Relaxed surfaces of S10Cu2B2SiPt4 (P2221)

Miller indices refer to the conventional cell with roughly a = 5.0 Å, b = 26.0 Å, c = 5.0 Å. A slab's termination, or an adsorbate's site, needn't be the most stable one. Unless it was free, the lattice is the bulk crystal's, which may come from another functional.

A (010) slab (4 B, 4 Cu, 8 Pt, 20 S and 2 Si atoms), relaxed in r2SCAN:
38
Lattice="4.9596 0 0 0 5.0198 0 0 0 40.1254" pbc="T T F"
S 2.626 3.048 6.896
Cu 1.613 4.433 8.288
B 3.299 2.722 8.467
S 4.66 3.784 9.34
S 2.669 1.142 9.356
B 3.736 0.018 10.542
Cu 1.228 2.518 10.46
S 4.846 1.135 11.654
S 2.605 3.888 11.655
Si 1.243 5.014 12.87
S 2.501 1.338 13.984
S 4.936 3.68 13.985
Pt 3.719 5.019 15.514
Pt 1.24 2.51 15.551
S 2.483 1.241 17.029
S 4.956 3.778 17.029
Pt 1.24 0 18.546
Pt 3.72 2.51 18.542
S 2.48 1.253 20.063
S 0 3.767 20.063
Pt 3.719 0 21.58
Pt 1.24 2.51 21.584
S 2.477 1.242 23.097
S 0.003 3.779 23.097
Pt 1.239 0.001 24.611
Pt 3.72 2.51 24.575
S 2.457 1.34 26.141
S 0.022 3.682 26.141
Si 3.723 0.005 27.255
S 0.125 1.132 28.47
S 2.366 3.885 28.472
B 1.256 5.002 29.583
Cu 3.708 2.501 29.665
S 2.18 1.236 30.786
S 0.189 3.878 30.77
B 0.819 2.297 31.658
Cu 4.093 0.587 31.837
S 0.146 1.971 33.23

A (010) slab (4 B, 4 Cu, 8 Pt, 20 S and 2 Si atoms), relaxed in r2SCAN with the first 25 atoms held:
38
Lattice="4.9596 0 0 0 5.0198 0 0 0 39.0126" pbc="T T F"
B 1.24 2.51 11.73
Cu 3.72 0 11.767
S 0 1.529 12.871
S 2.48 3.491 12.871
Cu 1.24 0 13.976
B 3.72 2.51 14.012
S 2.725 1.242 15.127
S 4.715 3.778 15.127
B 3.72 0 16.261
Cu 1.24 2.51 16.285
S 4.839 1.112 17.402
S 2.6 3.908 17.402
Si 1.24 0 18.632
S 2.5 1.342 19.745
S 4.939 3.678 19.745
Pt 3.72 0 21.274
Pt 1.24 2.51 21.313
S 2.484 1.241 22.79
S 4.956 3.779 22.79
Pt 1.24 0 24.307
Pt 3.72 2.51 24.303
S 2.48 1.253 25.824
S 0 3.767 25.824
Pt 3.72 0 27.341
Pt 1.24 2.51 27.345
Si 3.273 0.856 7.328
S 0.255 1.078 8.276
S 2.424 4.069 8.343
Cu 3.751 2.469 9.253
B 1.246 4.986 9.525
S 2.244 1.253 10.627
S 0.212 3.75 10.603
S 2.441 1.29 28.869
S 0.037 3.729 28.869
Pt 1.238 0 30.367
Pt 3.718 2.511 30.364
S 2.03 1.707 31.841
S 0.444 3.316 31.842

A (150) slab (12 B, 12 Cu, 24 Pt, 60 S and 6 Si atoms), relaxed in r2SCAN:
114
Lattice="4.9596 0 0 0 36.0702 0 0 0 24.6066" pbc="T T F"
S 0.374 0.952 6.422
S 0.069 33.558 6.92
S 4.658 4.618 7.388
Si 1.014 35.392 7.382
Cu 0.949 2.774 7.514
S 2.467 29.749 7.614
Pt 1.418 31.72 7.581
S 0.286 11.247 7.867
S 4.913 14.304 7.878
Cu 0.991 6.28 7.998
S 4.891 8.226 8.049
S 0.08 25.904 8.065
Pt 1.148 27.894 8.115
S 4.762 18.292 8.252
S 2.428 22.007 8.433
Pt 1.372 23.997 8.505
B 0.964 9.674 8.571
B 0.761 12.926 8.575
Pt 1.111 20.132 8.709
S 2.637 35.481 8.737
Pt 3.725 33.38 8.942
S 2.653 2.994 8.981
B 3.826 4.605 9.06
S 2.736 6.265 9.294
S 0.005 31.491 9.295
B 3.69 7.898 9.537
S 2.53 9.522 9.476
Pt 3.831 29.488 9.479
Cu 3.756 11.41 9.619
Cu 3.779 14.739 9.775
S 2.57 27.585 9.806
S 2.138 13.002 9.876
Si 3.699 18.125 10.029
Pt 3.727 25.594 9.963
S 2.313 16.469 10.072
S 0.022 23.7 10.249
Pt 3.786 21.743 10.295
S 0.057 1.122 10.426
S 2.447 19.875 10.496
Si 1.304 2.884 10.633
S 4.862 4.484 10.732
Pt 1.34 35.268 10.725
S 2.527 33.291 10.92
Cu 1.253 6.266 11.038
S 4.691 7.971 11.218
Pt 1.266 31.36 11.224
Cu 1.201 9.692 11.258
S 0.102 29.361 11.478
S 4.92 11.562 11.561
B 1.212 13.069 11.56
S 0.19 14.744 11.623
B 1.214 16.418 11.687
S 0.066 17.981 11.736
Pt 1.368 27.432 11.773
S 2.531 25.425 11.974
S 0.082 21.458 12.244
Pt 1.256 23.506 12.178
Pt 3.736 0.946 12.429
S 2.561 2.993 12.363
S 0.052 35.096 12.632
Pt 3.848 33.089 12.833
S 2.546 6.47 12.871
B 3.694 8.033 12.92
S 2.67 9.707 12.984
B 3.691 11.382 13.046
S 2.44 12.889 13.045
S 2.582 31.161 13.129
Cu 3.681 14.759 13.349
S 2.212 16.48 13.389
Pt 3.746 29.161 13.383
Cu 3.733 18.185 13.569
S 0.048 27.231 13.687
S 2.382 19.967 13.875
Pt 3.82 25.254 13.881
Si 3.784 21.567 13.973
S 4.926 4.576 14.111
S 2.537 23.329 14.181
Pt 1.307 2.708 14.312
S 2.502 0.751 14.357
S 4.793 7.982 14.535
Si 1.219 6.326 14.578
Pt 1.247 34.927 14.643
S 4.618 11.449 14.73
Cu 1.3 9.712 14.832
S 0.09 32.936 14.801
Cu 1.277 13.041 14.987
S 0.05 14.929 15.13
B 1.21 16.553 15.069
Pt 1.351 31.033 15.128
S 0.256 18.186 15.313
S 2.485 29.031 15.312
B 1.347 19.846 15.547
S 0.173 21.457 15.625
Pt 1.245 27.141 15.665
Pt 3.591 4.319 15.898
S 0.158 25.04 15.87
B 3.241 11.525 16.032
B 3.444 14.777 16.035
Pt 3.852 0.454 16.101
S 4.908 2.444 16.173
S 2.283 6.16 16.354
Pt 3.628 32.628 16.492
S 2.559 34.617 16.542
S 2.412 16.225 16.558
Cu 3.47 18.171 16.609
S 2.433 10.147 16.729
S 2.766 13.204 16.74
Pt 3.898 28.802 17.025
S 4.946 30.773 16.993
Cu 3.429 21.677 17.092
S 2.178 19.833 17.218
Si 3.494 25.129 17.225
S 2.548 26.963 17.686
S 2.854 23.499 18.184

A (130) slab (12 B, 12 Cu, 24 Pt, 60 S and 6 Si atoms), relaxed in r2SCAN:
114
Lattice="4.9596 0 0 0 29.9646 0 0 0 28.1482" pbc="T T F"
S 4.778 10.551 7.255
S 4.453 0.213 7.38
Cu 1.238 29.023 7.515
Pt 1.089 12.282 8.084
S 2.385 14.198 8.238
Cu 0.956 1.584 8.381
S 2.381 8.316 8.674
S 2.708 28.027 8.663
Pt 1.36 16.132 8.797
S 4.866 3.506 8.872
Si 3.685 9.985 8.941
S 0.11 18.121 8.862
B 3.8 29.652 9.087
Pt 1.185 20.03 9.409
S 2.491 21.96 9.409
S 0.207 6.469 9.604
S 2.701 1.267 9.658
B 0.94 4.797 9.734
S 2.444 11.633 9.748
S 0.106 25.809 9.653
Pt 1.443 23.879 9.852
Pt 3.765 13.509 9.97
B 3.663 2.825 10.239
B 1.239 8.033 10.182
Si 1.268 27.527 10.233
S 4.949 15.433 10.398
S 2.494 4.388 10.594
S 0.084 9.553 10.576
Pt 3.724 17.355 10.604
S 4.875 29.145 10.647
S 2.59 19.332 10.983
Pt 3.849 21.26 11.153
Cu 1.22 0.88 11.323
Cu 3.723 6.114 11.317
S 0.03 23.262 11.463
Pt 3.751 25.193 11.594
S 0.046 12.777 11.81
S 4.688 2.499 11.876
S 2.202 7.674 11.87
S 2.532 27.212 11.956
Pt 1.221 14.79 12.229
Cu 1.213 4.128 12.412
Cu 3.722 9.284 12.36
S 2.514 16.695 12.498
Pt 1.367 18.682 12.833
S 2.597 0.594 13.078
S 2.36 10.918 13.118
S 0.12 20.633 13.055
S 4.936 5.842 13.21
Pt 1.297 22.626 13.29
B 3.704 2.131 13.518
B 1.224 7.309 13.517
Si 3.717 12.525 13.497
S 2.545 24.576 13.488
Pt 1.287 26.496 13.803
S 4.953 28.419 14.006
S 2.697 3.715 14.064
S 0.217 8.899 14.085
S 2.473 14.16 14.143
Pt 3.767 16.083 14.345
B 3.704 5.306 14.631
B 1.225 10.484 14.63
Si 1.237 0.09 14.652
S 0.066 18.003 14.66
S 2.456 6.772 14.939
Pt 3.777 19.953 14.858
S 4.84 1.696 15.03
S 0.117 12.021 15.07
S 2.6 21.946 15.093
Pt 3.847 23.896 15.315
S 0.034 25.884 15.65
Cu 3.693 8.486 15.736
Cu 1.242 3.33 15.788
Pt 3.701 27.789 15.919
S 0.052 15.367 16.192
S 4.681 4.94 16.278
S 2.208 10.115 16.272
S 2.525 29.802 16.338
Pt 1.271 17.386 16.555
S 2.51 19.317 16.686
Cu 1.243 6.5 16.831
Cu 3.7 11.735 16.826
Pt 1.369 21.319 16.995
S 0.11 23.247 17.165
S 2.396 13.434 17.501
Pt 1.244 25.224 17.544
S 2.564 3.061 17.572
S 0.014 8.227 17.555
S 2.469 27.146 17.75
B 1.183 9.79 17.909
Si 3.748 15.052 17.915
B 3.719 4.581 17.966
Pt 1.285 29.07 18.178
Pt 3.923 18.7 18.296
S 4.924 0.981 18.4
B 3.419 7.817 18.414
S 2.687 6.145 18.544
S 0.221 11.347 18.49
S 2.585 16.77 18.495
S 0.011 20.619 18.739
Pt 3.665 22.549 18.739
B 1.32 12.927 19.061
Si 1.206 2.629 19.208
S 2.386 9.108 19.276
S 2.59 24.458 19.286
Pt 3.84 26.447 19.351
S 4.861 4.298 19.474
S 0.228 14.551 19.486
Cu 3.436 11.03 19.768
S 4.864 28.381 19.91
Pt 3.569 0.332 20.065
Cu 3.718 13.555 20.633
S 1.973 12.401 20.768
S 2.298 2.063 20.893

A (101) slab (12 B, 12 Cu, 24 Pt, 60 S and 6 Si atoms), relaxed in r2SCAN with the first 51 atoms held:
114
Lattice="7.0566 0 0 0 25.9054 0 0 0 24.9969" pbc="T T F"
S 4.311 0 10.638
S 0.961 4.531 10.645
B 2.742 1.141 10.831
Cu 6.27 1.104 10.831
Si 6.27 5.761 10.831
Pt 2.742 11.432 10.831
Pt 6.27 11.435 10.831
Pt 2.742 17.464 10.831
Pt 6.27 17.503 10.831
S 0.792 21.375 10.816
S 4.693 21.375 10.846
Cu 2.742 22.492 10.831
B 6.27 22.516 10.831
S 1.173 0 11.023
S 4.524 4.531 11.017
S 2.945 2.256 12.429
S 6.455 23.65 12.411
S 2.716 6.874 12.519
S 2.687 19.031 12.549
Cu 0.999 3.413 12.595
B 4.528 3.39 12.595
Pt 0.999 8.442 12.595
Pt 4.528 8.403 12.595
S 2.776 9.918 12.602
S 6.279 9.918 12.588
S 2.765 12.953 12.596
S 6.29 12.953 12.593
Pt 0.999 14.474 12.595
Pt 4.528 14.47 12.595
S 2.771 15.987 12.607
S 6.285 15.987 12.582
S 6.368 19.031 12.641
Si 4.528 20.144 12.595
B 0.999 24.764 12.595
Cu 4.528 24.801 12.595
S 6.339 6.874 12.67
S 6.11 2.256 12.76
S 2.6 23.65 12.778
S 0.826 0 14.166
S 4.531 4.531 14.173
S 4.363 21.375 14.344
Cu 2.785 1.104 14.359
B 6.313 1.141 14.359
Si 2.785 5.761 14.359
Pt 2.785 11.435 14.359
Pt 6.313 11.432 14.359
Pt 2.785 17.503 14.359
Pt 6.313 17.464 14.359
S 1.207 21.375 14.374
B 2.785 22.516 14.359
Cu 6.313 22.492 14.359
S 4.214 21.678 6.648
S 0.743 0.147 6.828
S 4.562 4.664 6.832
S 1.184 21.44 7.247
S 1.066 4.282 7.435
Cu 6.141 22.275 7.515
S 4.77 25.777 7.475
Cu 2.706 0.815 7.586
Pt 2.951 17.575 7.573
B 2.899 22.316 7.584
B 6.439 0.766 7.809
Si 2.9 5.239 7.798
Pt 0.457 17.033 7.992
S 6.365 18.86 8.74
Cu 4.402 3.596 8.837
Cu 0.859 24.996 8.843
S 6.348 2.279 8.921
S 2.83 23.682 8.863
S 6.217 6.822 8.989
S 2.699 12.906 9.021
Si 0.969 20.214 9.01
B 0.916 3.351 9.08
S 2.754 6.872 9.112
S 2.706 9.846 9.136
S 6.245 12.922 9.073
B 4.463 24.746 9.069
Pt 4.496 8.371 9.24
S 6.265 9.829 9.174
Pt 0.938 14.447 9.21
Pt 4.455 14.418 9.151
S 2.743 15.909 9.16
S 2.883 19.172 9.179
S 2.54 2.254 9.27
Pt 0.942 8.332 9.272
S 6.192 15.858 9.291
S 6.083 23.655 9.27
S 4.719 0.003 14.568
S 0.972 4.568 14.576
Si 1.282 19.563 15.523
B 1.185 3.046 15.62
B 4.742 24.394 15.661
Cu 4.521 3.044 15.809
Cu 0.979 24.44 15.824
S 6.589 2.13 15.966
S 2.817 9.794 15.965
Pt 1.02 14.43 15.995
S 3.046 23.554 15.963
Pt 1.031 8.356 16.145
S 6.366 9.848 16.062
S 2.792 12.97 16.063
S 6.336 12.955 16.076
Pt 4.557 14.416 16.063
S 2.792 15.944 16.077
S 6.316 15.947 16.096
S 6.42 19.121 16.058
Pt 4.609 8.401 16.226
S 2.868 6.768 16.281
S 3.052 18.963 16.277
S 2.564 2.293 16.445
S 6.33 6.91 16.452
S 6.112 23.63 16.483
Pt 0.075 11.382 17.466
Pt 2.757 11.338 17.623
